Relaxed point defects in InGa5Al2N8 (I-4m2)

Each is one defect in a periodic cell, named by the atoms that it adds and removes. Nearby atoms may have rearranged, and its site needn't be the most stable one. Unless it was free, the lattice is the bulk crystal's, which may come from another functional.

One N vacancy (Al12Ga30In6N47, charge +3), relaxed in r2SCAN+rVV10:
95
Lattice="-6.3959 0 -9.0384 -3.1979 9.5938 -4.5192 9.5938 3.1979 -4.5192" pbc="T T T"
Ga -1.649 11.194 -15.861
N 0.004 8.046 -14.661
N 0.005 11.154 -14.68
N -3.201 11.325 -14.728
Al -6.395 9.597 -13.558
In -3.202 9.594 -13.563
Al -3.221 6.424 -13.528
Ga 0.009 6.446 -13.523
Al -0.007 9.598 -13.546
N -4.775 6.381 -12.453
N -1.637 6.4 -12.453
N 1.64 6.396 -12.46
N 1.467 3.201 -12.409
N -7.865 9.594 -12.394
N -4.925 9.596 -12.385
N -1.467 9.597 -12.394
N 1.483 9.575 -12.402
Ga -1.61 1.606 -11.293
Ga -4.809 4.782 -11.293
Ga -1.612 4.794 -11.295
Ga 1.55 4.804 -11.342
Ga 1.6 7.946 -11.274
Ga -7.98 8.002 -11.332
Ga -4.76 7.976 -11.344
Ga -1.589 8.005 -11.294
Ga -1.608 11.172 -11.303
Ga 1.6 10.835 -11.046
N -6.404 4.663 -10.21
N -0.003 4.674 -10.217
N 3.204 4.838 -10.158
N -6.391 8.095 -10.227
N 0.007 8.128 -10.203
N -0.027 11.056 -10.18
N -3.202 1.567 -10.142
N -3.207 4.836 -10.146
N 3.205 7.945 -10.14
N -3.196 7.96 -10.145
N 3.211 11.226 -10.147
Ga 2.853 3.199 -9.286
Al -6.004 9.596 -9.316
Al -6.388 3.198 -9.055
Al -0.059 3.208 -9.064
Ga -3.126 9.595 -9.051
Ga -3.216 3.203 -9.045
In -6.37 6.374 -9.047
Al -3.193 6.391 -9.031
In -0.01 6.393 -9.032
Al 3.185 6.393 -9.023
Ga 3.209 9.545 -8.999
Al -0.014 9.561 -8.995
N -4.843 3.199 -7.931
N -1.578 3.22 -7.941
N 1.539 3.199 -7.927
N -4.666 6.392 -7.871
N -1.731 6.403 -7.867
N 1.728 6.392 -7.869
N 4.678 6.412 -7.882
N -4.812 9.595 -7.925
N -1.561 9.592 -7.91
N 1.567 9.59 -7.926
N 4.84 9.596 -7.938
Ga -4.784 1.595 -6.815
Ga -1.564 1.628 -6.832
Ga -4.783 4.797 -6.783
Ga -1.613 4.817 -6.777
Ga 1.577 4.82 -6.777
Ga -4.764 7.97 -6.789
Ga -1.604 7.982 -6.765
Ga 1.595 7.982 -6.766
Ga 4.797 8.044 -6.76
Ga 4.793 5.148 -6.53
N -3.192 1.499 -5.713
N -3.204 4.931 -5.686
N 3.168 4.923 -5.662
N -3.203 7.865 -5.686
N 3.203 7.861 -5.689
N 0.002 1.64 -5.628
N -0.005 4.76 -5.629
N 6.405 4.764 -5.631
N -0.001 8.03 -5.619
In -3.176 3.215 -4.527
Al 0 3.206 -4.512
In 3.186 3.193 -4.485
Al 6.382 3.199 -4.506
Al -3.188 6.399 -4.534
Ga -0.012 6.395 -4.523
In -3.191 9.592 -4.532
N -1.47 3.202 -3.353
N 4.924 3.199 -3.354
N -1.641 6.397 -3.411
N 1.459 3.194 -3.347
Ga -1.568 1.625 -2.27
Ga -1.587 4.798 -2.265
Ga 1.59 1.61 -2.247
N -0.008 1.728 -1.165

One N vacancy (Al12Ga30In6N47, charge -3), loosely relaxed in r2SCAN+rVV10:
95
Lattice="-6.3959 0 -9.0384 -3.1979 9.5938 -4.5192 9.5938 3.1979 -4.5192" pbc="T T T"
Ga 1.436 11.159 -15.907
Ga -1.548 11.226 -15.823
N -3.181 11.33 -14.738
N 0.009 8.011 -14.635
N -0.072 11.092 -14.53
Al -6.453 9.664 -13.663
In -3.222 9.608 -13.559
In 3.173 9.605 -13.589
Al 3.158 12.789 -13.609
Ga 0.011 6.379 -13.543
Al -0.021 9.555 -13.494
In -9.104 9.543 -13.211
N -4.765 6.392 -12.463
N -1.638 6.396 -12.453
N 1.569 3.207 -12.422
N 1.642 6.398 -12.439
N -5.008 9.605 -12.436
N -1.507 9.564 -12.354
N 1.473 9.58 -12.362
Ga -4.813 4.786 -11.304
Ga -1.581 4.793 -11.305
Ga 1.64 4.77 -11.306
Ga -4.865 8.01 -11.333
Ga -1.617 7.983 -11.278
Ga 1.604 7.985 -11.277
Ga -1.607 11.183 -11.3
Ga 1.606 11.191 -11.29
N -6.48 8.126 -10.27
N -3.144 1.645 -10.233
N -6.397 4.646 -10.201
N 0.009 4.667 -10.215
N -3.194 4.866 -10.167
N -3.243 7.964 -10.164
N -0.009 8.116 -10.196
N -0.003 11.062 -10.208
N 3.179 4.855 -10.093
N 3.207 7.974 -10.125
N 3.206 11.243 -10.139
Ga -3.212 3.229 -9.051
Al 0 3.2 -9.052
Al -6.38 3.168 -9.032
Ga 3.191 3.196 -9.041
Al -3.222 6.416 -9.037
In 0.004 6.383 -9.024
Al 3.208 6.401 -9.019
Ga -3.223 9.595 -9.049
Al -0.006 9.593 -9.041
Ga 3.216 9.61 -9.03
N -4.864 9.592 -7.961
N -1.576 9.601 -7.955
N -1.566 3.216 -7.947
N 1.547 3.196 -7.92
N 4.833 3.196 -7.928
N -4.824 3.35 -7.949
N -1.746 6.414 -7.879
N 1.738 6.391 -7.866
N 4.685 6.405 -7.86
N -4.691 6.467 -7.881
N 1.57 9.605 -7.943
N 4.843 9.593 -7.919
Ga -4.834 1.593 -6.926
Ga -1.643 1.602 -6.807
Ga -1.621 4.818 -6.782
Ga 1.602 4.801 -6.777
Ga 4.806 4.802 -6.778
Ga -4.794 4.874 -6.782
Ga -1.628 8.02 -6.754
Ga 1.611 7.985 -6.785
Ga 4.812 7.999 -6.768
Ga -4.759 8.036 -6.746
N -3.243 1.466 -5.736
N -3.206 4.95 -5.681
N 3.203 4.926 -5.684
N -3.194 7.911 -5.658
N 3.21 7.871 -5.683
N 0.015 8.016 -5.652
N -0.025 1.63 -5.646
N -0.008 4.745 -5.637
N 6.408 4.76 -5.628
In -3.199 3.189 -4.549
Al -0.018 3.182 -4.52
In 3.212 3.195 -4.506
Al 6.487 3.211 -4.515
Al -3.178 6.431 -4.508
Ga -0.019 6.388 -4.52
Al 3.194 6.399 -4.526
N -1.476 3.119 -3.354
N 1.459 3.192 -3.366
N 4.98 3.23 -3.395
N -1.624 6.225 -3.419
Ga 4.844 1.642 -2.301
Ga -1.591 4.709 -2.255
Ga -1.552 1.552 -2.221
Ga 1.567 1.592 -2.232
N 0.007 1.672 -1.114

One N vacancy (Al12Ga30In6N47, charge +1), loosely relaxed in r2SCAN+rVV10:
95
Lattice="-6.3959 0 -9.0384 -3.1979 9.5938 -4.5192 9.5938 3.1979 -4.5192" pbc="T T T"
Ga 1.551 11.107 -15.776
Ga -1.615 11.203 -15.832
N -0.006 8.032 -14.659
N -3.2 11.323 -14.726
N -0.024 11.153 -14.649
Al -6.272 9.597 -13.713
Ga -0.005 6.393 -13.554
Al 3.187 6.388 -13.566
In -3.196 9.593 -13.562
In 3.199 9.6 -13.553
Al -0.008 9.581 -13.535
In -9.312 9.593 -13.343
N -4.769 6.395 -12.461
N -1.643 6.399 -12.454
N 1.632 6.398 -12.452
N 1.556 3.2 -12.412
N -4.981 9.597 -12.409
N -1.486 9.595 -12.385
N 1.47 9.598 -12.389
Ga -4.805 4.788 -11.305
Ga -1.595 4.798 -11.304
Ga 1.581 4.791 -11.309
Ga 4.756 4.891 -11.256
Ga -4.817 7.991 -11.316
Ga -1.605 7.996 -11.297
Ga 1.586 8 -11.298
Ga 4.795 8.028 -11.285
Ga 1.599 11.191 -11.291
Ga 4.822 11.224 -11.259
N -3.194 1.583 -10.174
N -6.396 4.666 -10.205
N -0.004 4.666 -10.213
N -3.225 7.963 -10.16
N -6.437 8.14 -10.248
N -0.011 8.124 -10.209
N -0.004 11.065 -10.21
N -3.205 4.839 -10.149
N 3.18 4.836 -10.134
N 3.192 7.958 -10.144
N 3.203 11.234 -10.139
Al -0.009 9.595 -9.053
Ga -3.191 3.213 -9.048
Al -0.001 3.203 -9.049
Ga 3.19 3.2 -9.022
Al 6.378 3.2 -9.047
Al -3.207 6.405 -9.038
In -0.007 6.394 -9.044
Al 3.194 6.406 -9.022
Ga -3.213 9.595 -9.05
Ga 3.198 9.598 -9.044
Al 6.384 9.605 -9.048
N -4.832 3.216 -7.945
N -1.568 3.203 -7.941
N 1.555 3.198 -7.933
N 4.83 3.198 -7.935
N -4.668 6.427 -7.86
N -1.74 6.402 -7.874
N 1.722 6.386 -7.875
N 4.672 6.393 -7.873
N -4.845 9.594 -7.945
N -1.575 9.595 -7.946
N 1.557 9.594 -7.941
N 4.829 9.592 -7.933
Ga -1.614 1.607 -6.797
Ga 1.599 1.599 -6.776
Ga -1.61 4.809 -6.783
Ga 1.603 4.798 -6.775
Ga 4.797 4.801 -6.773
Ga -1.627 7.997 -6.792
Ga 1.624 7.982 -6.81
Ga 4.792 7.99 -6.782
Ga 7.992 7.963 -6.765
N -3.233 1.454 -5.731
N -3.2 4.927 -5.681
N 3.197 4.924 -5.687
N 3.192 7.866 -5.69
N -0.002 8.016 -5.651
N -0.022 1.635 -5.638
N -0.01 4.758 -5.628
N 6.403 4.762 -5.623
N -3.171 7.928 -5.629
In -3.188 3.19 -4.512
Al 0.001 3.194 -4.516
In 3.218 3.196 -4.519
Al 6.451 3.204 -4.518
Ga 0.001 6.385 -4.527
Al 3.196 6.393 -4.53
N 1.474 3.195 -3.359
N 4.962 3.209 -3.364
N -1.638 6.381 -3.419
N -1.46 3.168 -3.335
Ga 1.576 1.601 -2.274
Ga 4.829 1.616 -2.295
Ga -1.571 1.567 -2.219
N 0.031 1.667 -1.109

One N vacancy (Al12Ga30In6N47, charge -1), loosely relaxed in r2SCAN+rVV10:
95
Lattice="-6.3959 0 -9.0384 -3.1979 9.5938 -4.5192 9.5938 3.1979 -4.5192" pbc="T T T"
Ga -1.582 11.21 -15.824
N 0.003 8.025 -14.653
N 0.053 11.169 -14.708
N -3.191 11.32 -14.723
Al -6.399 9.476 -13.581
In -3.208 9.594 -13.557
Al 0.026 9.61 -13.577
Ga 0.005 6.393 -13.547
N -4.765 6.379 -12.466
N -1.64 6.394 -12.456
N 1.534 3.201 -12.392
N 1.634 6.405 -12.443
N -4.965 9.579 -12.401
N -1.46 9.597 -12.414
N 1.477 9.602 -12.391
Ga -7.925 7.954 -11.475
Ga 4.642 4.883 -11.379
Ga -1.595 1.598 -11.282
Ga -4.814 4.776 -11.303
Ga -1.599 4.795 -11.294
Ga 1.605 4.795 -11.286
Ga -4.815 7.98 -11.309
Ga -1.586 8.003 -11.312
Ga 1.6 8.008 -11.294
Ga 4.797 8.089 -11.289
Ga -1.598 11.185 -11.309
Ga 1.605 11.195 -11.297
Ga 4.832 11.255 -11.245
N -6.406 4.654 -10.212
N -0.012 4.672 -10.204
N -3.206 4.839 -10.153
N -3.2 7.959 -10.17
N -6.417 8.122 -10.24
N -0.003 8.125 -10.206
N -0.003 11.061 -10.213
N -3.218 1.521 -10.108
N 3.135 4.892 -10.055
N 3.193 7.991 -10.125
N 3.196 11.25 -10.132
Ga 3.209 3.212 -9.06
In -6.392 6.398 -9.051
Al -6.387 3.188 -9.033
Ga -3.219 3.207 -9.028
Al -0.001 3.2 -9.049
Al -3.209 6.409 -9.035
In -0.003 6.397 -9.03
Al 3.195 6.431 -9
Ga -3.217 9.588 -9.049
Al -0.008 9.594 -9.045
Ga 3.199 9.621 -9.026
In -6.065 0.09 -8.707
N -4.858 9.602 -7.959
N -1.568 3.199 -7.944
N 1.565 3.184 -7.945
N 4.834 3.201 -7.935
N -4.832 3.365 -7.943
N -1.743 6.4 -7.871
N 1.722 6.396 -7.859
N 4.682 6.408 -7.859
N -4.668 6.487 -7.862
N -1.575 9.588 -7.946
N 1.554 9.603 -7.929
N 4.833 9.598 -7.925
Ga -1.648 1.594 -6.801
Ga -1.615 4.803 -6.782
Ga 1.614 4.788 -6.791
Ga 4.807 4.804 -6.781
Ga -1.639 7.995 -6.764
Ga 1.613 7.984 -6.794
Ga 4.805 8 -6.774
N -3.288 1.464 -5.766
N -0.023 1.618 -5.652
N -3.201 4.947 -5.683
N 3.205 4.918 -5.69
N 3.201 7.865 -5.686
N 0.013 7.97 -5.676
N 0.005 4.723 -5.645
N 6.4 4.757 -5.612
N -3.182 7.963 -5.603
Al -3.23 0.008 -4.565
In -3.208 3.183 -4.553
Al -0.006 3.168 -4.52
In 3.217 3.191 -4.517
Al 6.448 3.203 -4.493
Al -3.196 6.419 -4.522
Ga -0.012 6.355 -4.536
Al 3.197 6.39 -4.533
N -1.477 3.127 -3.36
N 1.474 3.178 -3.361
N -1.636 6.25 -3.445
N 4.945 3.194 -3.34
Ga 1.574 1.584 -2.251
Ga -1.603 4.721 -2.265
Ga -1.569 1.558 -2.225
N 0.019 1.683 -1.13

One N vacancy (Al12Ga30In6N47, charge +2, atomic moments summing to 0.5 μB), relaxed in r2SCAN+rVV10:
95
Lattice="-6.3959 0 -9.0384 -3.1979 9.5938 -4.5192 9.5938 3.1979 -4.5192" pbc="T T T"
Ga -1.634 11.199 -15.841
N 0 8.039 -14.662
N 0.006 11.157 -14.671
N -3.202 11.323 -14.727
Al -6.394 9.596 -13.556
In -3.2 9.592 -13.566
Al -0.006 9.595 -13.55
Al -3.208 6.411 -13.545
Ga -0.002 6.424 -13.539
N -4.767 6.388 -12.454
N -1.638 6.398 -12.452
N 1.636 6.397 -12.454
N 1.47 3.2 -12.4
N -7.864 9.594 -12.392
N -4.923 9.596 -12.389
N -1.47 9.596 -12.394
N 1.477 9.591 -12.4
Ga -1.605 1.604 -11.295
Ga -4.806 4.788 -11.294
Ga -1.607 4.793 -11.296
Ga 1.565 4.796 -11.319
Ga -7.984 8.002 -11.321
Ga -4.767 7.987 -11.33
Ga -1.59 8.002 -11.298
Ga 1.595 7.976 -11.281
Ga -1.607 11.176 -11.3
Ga 1.592 11.009 -11.162
N -6.402 4.664 -10.209
N -0.005 4.672 -10.213
N 3.205 4.837 -10.151
N -6.389 8.104 -10.223
N 0.002 8.126 -10.205
N -0.022 11.061 -10.191
N -3.201 1.564 -10.142
N -3.204 4.835 -10.144
N -3.194 7.959 -10.146
N 3.201 7.952 -10.143
N 3.208 11.231 -10.148
Ga 3.001 3.201 -9.168
Al -6.131 9.596 -9.224
Al -0.034 3.205 -9.061
Ga -3.144 9.595 -9.052
Al -6.393 3.198 -9.049
Ga -3.207 3.201 -9.044
In -6.379 6.378 -9.044
Al -3.193 6.393 -9.032
In -0.008 6.395 -9.037
Al 3.187 6.398 -9.027
Al -0.003 9.574 -9.019
Ga 3.195 9.566 -9.018
N -4.839 3.199 -7.932
N -1.57 3.212 -7.939
N 1.542 3.199 -7.923
N -4.666 6.394 -7.873
N -1.73 6.4 -7.869
N 1.726 6.393 -7.871
N 4.672 6.399 -7.88
N -4.812 9.594 -7.927
N -1.558 9.594 -7.921
N 1.563 9.591 -7.927
N 4.833 9.595 -7.937
Ga -4.788 1.595 -6.804
Ga -1.572 1.615 -6.816
Ga -4.788 4.799 -6.782
Ga -1.61 4.812 -6.778
Ga 1.58 4.816 -6.774
Ga -4.772 7.975 -6.783
Ga -1.601 7.985 -6.772
Ga 1.596 7.985 -6.771
Ga 4.791 8.016 -6.765
Ga 4.786 4.983 -6.642
N -3.192 1.491 -5.708
N -3.203 4.93 -5.687
N 3.174 4.922 -5.671
N -3.199 7.864 -5.687
N 3.198 7.86 -5.689
N 0 1.64 -5.626
N -0.007 4.762 -5.625
N 6.403 4.758 -5.631
N -0.002 8.031 -5.621
In -3.184 3.212 -4.525
Al 0 3.205 -4.511
In 3.186 3.194 -4.493
Al 6.388 3.198 -4.505
Al -3.194 6.398 -4.53
Ga -0.007 6.397 -4.52
In -3.193 9.59 -4.527
N -1.472 3.199 -3.353
N 4.924 3.198 -3.353
N -1.64 6.397 -3.411
N 1.46 3.196 -3.345
Ga -1.576 1.619 -2.264
Ga 1.592 1.607 -2.251
Ga -1.592 4.795 -2.263
N -0.005 1.727 -1.163

One N vacancy (Al12Ga30In6N47, charge -2, atomic moments summing to 0.6 μB), loosely relaxed in r2SCAN+rVV10:
95
Lattice="-6.3959 0 -9.0384 -3.1979 9.5938 -4.5192 9.5938 3.1979 -4.5192" pbc="T T T"
Ga 1.495 11.133 -15.923
Ga -1.563 11.216 -15.817
N -3.185 11.327 -14.731
N 0.002 8.012 -14.639
N -0.038 11.112 -14.579
Al -6.432 9.628 -13.642
In -3.223 9.603 -13.559
Ga 0.009 6.381 -13.545
Al -0.01 9.569 -13.517
In -9.167 9.565 -13.216
N -4.766 6.392 -12.466
N -1.638 6.394 -12.455
N 1.564 3.203 -12.408
N 1.639 6.398 -12.441
N -5 9.602 -12.426
N -1.499 9.575 -12.374
N 1.473 9.586 -12.372
Ga -4.813 4.788 -11.303
Ga -1.583 4.795 -11.301
Ga 1.632 4.78 -11.299
Ga -4.855 8.004 -11.327
Ga -1.611 7.989 -11.29
Ga 1.602 7.992 -11.285
Ga 4.795 8.079 -11.298
Ga -1.602 11.185 -11.302
Ga 1.607 11.19 -11.293
N -6.469 8.125 -10.265
N -3.162 1.618 -10.203
N -6.399 4.644 -10.205
N 0.008 4.669 -10.212
N -3.195 4.86 -10.165
N -3.234 7.966 -10.169
N -0.009 8.118 -10.202
N -0.002 11.063 -10.211
N 3.178 4.861 -10.09
N 3.199 7.977 -10.125
N 3.202 11.243 -10.136
Al 0.001 3.202 -9.05
Al 6.359 3.201 -9.086
In -6.416 6.402 -9.068
Al -6.38 3.173 -9.03
Ga -3.214 3.228 -9.045
Ga 3.2 3.199 -9.044
Al -3.22 6.417 -9.039
In 0.002 6.387 -9.028
Al 3.206 6.409 -9.014
Ga -3.223 9.595 -9.049
Al -0.008 9.594 -9.046
Ga 3.21 9.611 -9.029
N -4.862 9.593 -7.96
N -1.576 9.599 -7.954
N -1.566 3.21 -7.947
N 1.554 3.195 -7.929
N 4.834 3.197 -7.928
N -4.825 3.357 -7.948
N -1.744 6.41 -7.88
N 1.731 6.394 -7.863
N 4.683 6.405 -7.858
N -4.687 6.472 -7.881
N 1.562 9.603 -7.942
N 4.838 9.596 -7.921
Ga -4.845 1.634 -6.903
Ga -1.642 1.603 -6.8
Ga -1.621 4.813 -6.783
Ga 1.606 4.797 -6.78
Ga 4.81 4.801 -6.779
Ga 7.997 7.905 -6.772
Ga -1.635 8.011 -6.763
Ga 1.61 7.99 -6.787
Ga 4.807 7.999 -6.771
Ga -4.764 8.038 -6.744
N -3.247 1.474 -5.734
N -3.206 4.946 -5.683
N 3.205 4.923 -5.686
N 3.204 7.87 -5.683
N 0.007 8.012 -5.652
N -0.021 1.63 -5.648
N -0.005 4.744 -5.641
N 6.407 4.755 -5.621
N -3.194 7.921 -5.648
In -3.198 3.191 -4.541
Al -0.01 3.183 -4.52
In 3.218 3.194 -4.511
Al 6.478 3.206 -4.507
Al -3.184 6.423 -4.514
Ga -0.02 6.381 -4.522
Al 3.196 6.396 -4.529
N -1.469 3.118 -3.352
N 1.469 3.193 -3.365
N 4.973 3.219 -3.377
N -1.629 6.225 -3.426
Ga 4.835 1.627 -2.289
Ga -1.556 1.551 -2.22
Ga 1.571 1.596 -2.244
N 0.019 1.662 -1.11

One Ga vacancy (Al12Ga29In6N48, charge -3), relaxed in r2SCAN+rVV10:
95
Lattice="-6.3959 0 -9.0384 -3.1979 9.5938 -4.5192 9.5938 3.1979 -4.5192" pbc="T T T"
Ga -1.552 11.21 -15.777
Ga 1.557 11.212 -15.771
N 0.001 10.999 -14.759
N -0.007 7.997 -14.661
N -3.208 11.328 -14.737
Ga 0.003 6.388 -13.559
Al 3.188 6.404 -13.56
In -3.171 9.613 -13.565
Al 0.005 9.62 -13.577
In 3.181 9.609 -13.56
In 3.195 3.197 -13.531
Al -6.396 9.6 -13.541
N -4.754 6.401 -12.461
N -1.643 6.396 -12.454
N 1.621 6.415 -12.472
N 1.465 3.203 -12.38
N -7.855 9.597 -12.388
N -4.911 9.597 -12.399
N -1.461 9.582 -12.385
N 1.467 9.587 -12.385
Ga -1.588 1.606 -11.303
Ga -4.807 4.797 -11.308
Ga -1.589 4.792 -11.307
Ga 1.644 4.79 -11.258
Ga 4.752 4.787 -11.256
Ga -4.801 8.005 -11.3
Ga -1.583 8.002 -11.303
Ga 1.604 7.999 -11.303
Ga 4.784 7.995 -11.299
Ga 1.595 11.234 -11.344
Ga 4.792 11.197 -11.289
N -3.2 1.562 -10.152
N -6.399 4.675 -10.219
N -0.013 4.662 -10.221
N -3.201 4.842 -10.157
N 3.198 4.996 -10.242
N -6.379 8.129 -10.216
N 0.003 8.112 -10.2
N 0.005 11.05 -10.217
N -3.188 7.953 -10.148
N 3.192 7.996 -10.139
N 3.213 11.224 -10.117
Al 3.2 6.374 -9.056
Al 0.012 9.595 -9.058
Ga -3.213 3.203 -9.042
Al 0.025 3.199 -9.029
Al 6.376 3.199 -9.023
Al -3.198 6.397 -9.031
In 0.02 6.372 -9.041
In 6.375 6.376 -9.04
Ga -3.187 9.595 -9.039
Ga 3.204 9.604 -9.037
Al 6.392 9.589 -9.035
N -4.831 3.22 -7.963
N -1.602 3.2 -7.947
N -4.669 6.402 -7.875
N -1.724 6.394 -7.871
N 1.732 6.406 -7.864
N 4.661 6.4 -7.864
N -4.788 9.588 -7.933
N -1.545 9.59 -7.934
N 1.558 9.595 -7.93
N 4.822 9.58 -7.947
N 1.397 3.195 -7.839
N 4.999 3.195 -7.839
Ga -1.599 1.604 -6.779
Ga 1.62 1.641 -6.829
Ga -1.601 4.788 -6.774
Ga 1.621 4.752 -6.829
Ga 4.789 4.751 -6.824
Ga 7.988 4.79 -6.773
Ga -1.6 7.989 -6.775
Ga 1.608 7.987 -6.781
Ga 4.8 7.991 -6.786
Ga 7.981 7.996 -6.783
N -3.189 1.463 -5.7
N -3.206 4.92 -5.689
N 3.2 4.934 -5.693
N -3.191 7.866 -5.683
N 3.199 7.874 -5.687
N -0.005 1.618 -5.608
N -0.009 4.771 -5.61
N 6.408 4.765 -5.6
N 0.005 8.038 -5.622
In 3.198 3.193 -4.558
Al -0.007 3.195 -4.523
Al 6.404 3.199 -4.509
Ga -0.007 6.392 -4.52
Al 3.202 6.395 -4.541
N -1.476 3.19 -3.352
N 1.473 3.197 -3.359
N 4.913 3.198 -3.361
N -1.624 6.386 -3.433
Ga 1.592 1.604 -2.262
N 0.004 1.727 -1.165

One Ga vacancy (Al12Ga29In6N48, charge -2, atomic moments summing to 0.7 μB), loosely relaxed in r2SCAN+rVV10:
95
Lattice="-6.3959 0 -9.0384 -3.1979 9.5938 -4.5192 9.5938 3.1979 -4.5192" pbc="T T T"
In -0.002 12.786 -18.055
Ga -1.562 11.21 -15.775
Ga 1.574 11.204 -15.784
N 0.01 11.002 -14.756
N -0.001 7.997 -14.655
N -3.208 11.329 -14.735
Ga -0.001 6.381 -13.557
Al 3.187 6.396 -13.562
In -3.174 9.612 -13.564
Al 0.006 9.609 -13.57
In 3.186 9.603 -13.565
Al -6.393 9.6 -13.543
N -4.754 6.399 -12.46
N -1.643 6.394 -12.452
N 1.626 6.394 -12.456
N 1.465 3.196 -12.384
N -7.856 9.595 -12.388
N -4.911 9.599 -12.398
N -1.46 9.584 -12.388
N 1.471 9.581 -12.389
Ga -1.592 1.606 -11.3
Ga -4.81 4.795 -11.307
Ga -1.6 4.79 -11.304
Ga 1.612 4.773 -11.266
Ga 4.788 4.785 -11.273
Ga -4.793 8.005 -11.306
Ga -1.586 8.003 -11.303
Ga 1.598 7.997 -11.3
Ga 4.791 7.998 -11.297
Ga 1.585 11.21 -11.337
Ga 4.795 11.191 -11.293
N -3.205 1.562 -10.15
N -6.401 4.668 -10.214
N -0.019 4.665 -10.216
N -3.209 4.838 -10.152
N 3.201 5.018 -10.247
N -6.375 8.124 -10.22
N 0.001 8.113 -10.2
N 0.002 11.053 -10.219
N -3.188 7.951 -10.147
N 3.194 7.983 -10.141
N 3.202 11.225 -10.133
Al -6.386 9.594 -9.051
Al 0.005 9.595 -9.057
Ga -3.214 3.2 -9.04
Al 0.012 3.2 -9.035
Al -3.198 6.394 -9.031
In 0.011 6.377 -9.037
Al 3.199 6.403 -9.024
In 6.387 6.385 -9.04
Ga -3.184 9.596 -9.047
Ga 3.199 9.603 -9.034
Al 6.394 9.591 -9.035
N -4.84 3.212 -7.951
N -1.599 3.203 -7.947
N 1.404 3.208 -7.85
N -4.67 6.398 -7.876
N -1.728 6.394 -7.869
N 1.727 6.41 -7.86
N 4.67 6.404 -7.862
N -4.796 9.588 -7.935
N -1.551 9.589 -7.935
N 1.555 9.597 -7.932
N 4.823 9.589 -7.944
N 5.018 3.2 -7.84
Ga -1.592 1.607 -6.785
Ga 1.622 1.638 -6.833
Ga -1.601 4.791 -6.773
Ga 1.614 4.766 -6.818
Ga 4.782 4.776 -6.808
Ga 7.993 4.794 -6.777
Ga -1.601 7.988 -6.776
Ga 1.606 7.994 -6.775
Ga 4.801 7.998 -6.779
Ga 7.985 7.994 -6.783
N -3.181 1.471 -5.699
N -3.204 4.925 -5.687
N 3.198 4.933 -5.691
N -3.195 7.864 -5.685
N 3.2 7.875 -5.686
N 0.002 1.625 -5.616
N -0.007 4.772 -5.613
N 6.404 4.756 -5.61
N 0.002 8.04 -5.621
In 3.194 3.193 -4.551
Al -0.004 3.198 -4.524
Al 6.397 3.193 -4.509
Ga -0.004 6.395 -4.521
Al 3.201 6.397 -4.538
N -1.472 3.191 -3.353
N 1.47 3.197 -3.358
N 4.911 3.197 -3.36
N -1.624 6.386 -3.431
Ga 1.589 1.603 -2.264
N 0 1.723 -1.165

One Al vacancy (Al11Ga30In6N48, charge -3), loosely relaxed in r2SCAN+rVV10:
95
Lattice="-6.3959 0 -9.0384 -3.1979 9.5938 -4.5192 9.5938 3.1979 -4.5192" pbc="T T T"
Ga -1.596 11.211 -15.818
N -0.007 8.031 -14.679
N -0.001 11.149 -14.655
N -3.192 11.312 -14.714
In -3.206 9.577 -13.554
Al 0.015 9.577 -13.554
Ga 0.044 6.398 -13.535
Al -6.414 9.61 -13.547
N -4.75 6.421 -12.499
N -1.677 6.394 -12.463
N 1.475 3.2 -12.377
N -7.87 9.592 -12.377
N -4.933 9.587 -12.388
N -1.469 9.584 -12.395
N 1.472 9.586 -12.384
N 1.436 6.392 -12.295
Ga -1.599 1.62 -11.284
Ga -4.824 4.786 -11.308
Ga -1.599 4.801 -11.289
Ga 1.579 4.825 -11.3
Ga -7.981 7.996 -11.296
Ga -4.825 7.978 -11.291
Ga -1.596 7.983 -11.295
Ga 1.58 7.963 -11.307
Ga -1.589 11.175 -11.29
Ga 1.612 11.169 -11.309
N -6.395 4.726 -10.356
N -0.026 4.633 -10.169
N -6.404 8.085 -10.184
N -0.026 8.148 -10.179
N 0.016 11.064 -10.214
N -3.189 1.571 -10.144
N -3.198 4.831 -10.145
N 3.193 4.822 -10.124
N -3.208 7.949 -10.147
N 3.19 7.971 -10.126
N 3.199 11.238 -10.136
In -6.393 0.131 -9.054
In -6.393 6.254 -9.053
In -0.017 6.393 -9.063
Ga -3.244 3.202 -8.998
Al 0 3.183 -9.022
Ga 3.204 3.197 -9.039
Al -3.217 6.384 -9.027
Al 3.19 6.397 -9.045
Al -6.39 9.551 -9.039
Ga -3.202 9.583 -9.024
Al -0.004 9.603 -9.039
Ga 3.199 9.597 -9.041
N -4.847 9.565 -7.95
N -1.549 9.584 -7.955
N -1.527 3.187 -7.911
N 1.574 3.186 -7.921
N 4.834 3.187 -7.929
N -4.675 6.398 -7.858
N -1.737 6.4 -7.867
N 1.714 6.398 -7.88
N 4.665 6.396 -7.886
N 1.563 9.61 -7.93
N 4.829 9.605 -7.929
N -4.638 3.199 -7.759
Ga -4.784 1.621 -6.781
Ga -1.615 1.588 -6.766
Ga -4.785 4.778 -6.781
Ga -1.617 4.801 -6.774
Ga 1.599 4.805 -6.782
Ga 4.813 4.805 -6.792
Ga -4.783 7.994 -6.777
Ga -1.626 8.009 -6.775
Ga 1.59 7.997 -6.788
Ga 4.808 7.989 -6.794
N -3.182 1.42 -5.655
N 3.206 4.933 -5.71
N -3.182 4.97 -5.655
N -3.206 7.899 -5.669
N 3.198 7.87 -5.716
N 0.009 1.624 -5.623
N 0.004 4.766 -5.629
N 6.393 4.763 -5.638
N -0.005 8.047 -5.632
In -3.211 3.195 -4.568
Al 0.002 3.197 -4.511
In 3.222 3.206 -4.536
Al 6.418 3.216 -4.513
Al -3.197 6.437 -4.523
Ga -0.011 6.406 -4.515
Al 3.194 6.403 -4.545
N -1.495 3.196 -3.403
N 1.5 3.2 -3.399
N 4.94 3.204 -3.354
N -1.653 6.429 -3.438
Ga -1.559 1.615 -2.268
Ga 1.566 1.624 -2.255
Ga -1.567 4.783 -2.278
N 0 1.679 -1.291
